Tetragonal SrIn2Si2 from first principles

This crystal was modelled from CaIn2Si2 (P4mm; itself a randomly generated crystal) by replacing Ca by Sr.

How was it computed?
We optimised the atoms and lattice with plane-wave PBEsol in VASP, keeping the symmetry. For comparison we relaxed it with the machine-learned potential PET-OMat-S.

Computing times, on virtual CPUs of a shared server
Method | k-points | One run
PBEsol (VASP) | 8×8×5 | 68 s on 1 CPU
TPSS (VASP) | 8×8×5 | 6.5 min on 1 CPU
PET-OMat-S | n/a | under 1 s on 1 CPU
One run is the wall time to compute the 5-atom cell from scratch, at fixed geometry with those k-points, plus any analysis of its bands, orbitals and charges, which differs between methods.

A machine-learned potential finds that this structure, once disturbed, distorts and gains at least 43 meV per atom. The density of states is a broadened average over interpolated bands, and can be 20% or more from the value at the Fermi level itself.

What does the calculation predict?
Property | PBEsol | PET-OMat-S
Formation energy (eV/atom) | 0.005 | 0.015
Volume per atom (Å³) | 29.00 | 30.51
Density of states at E_F (states/eV per atom) | 0.16 | n/a

It has no band gap in PBEsol, and the states at the Fermi level are mainly Si p and In s. With 11×11×7 k-points in place of 8×8×5, PBEsol gives a density of states at E_F of 0.20 states/eV per atom.

What is known of its stability?
At 0 K, PET-OMat-S finds almost no stiffness against one strain.

Where are the atoms?
The crystal is tetragonal (P4mm). Its primitive cell in extended XYZ format, in Å:
5
Lattice="4.4099 0 0 0 4.4099 0 0 0 7.4567" pbc="T T T"
Si 2.205 2.205 6.362
Si 0 0 2.276
Sr 2.205 2.205 3.24
In 0 2.205 0.458
In 2.205 0 0.458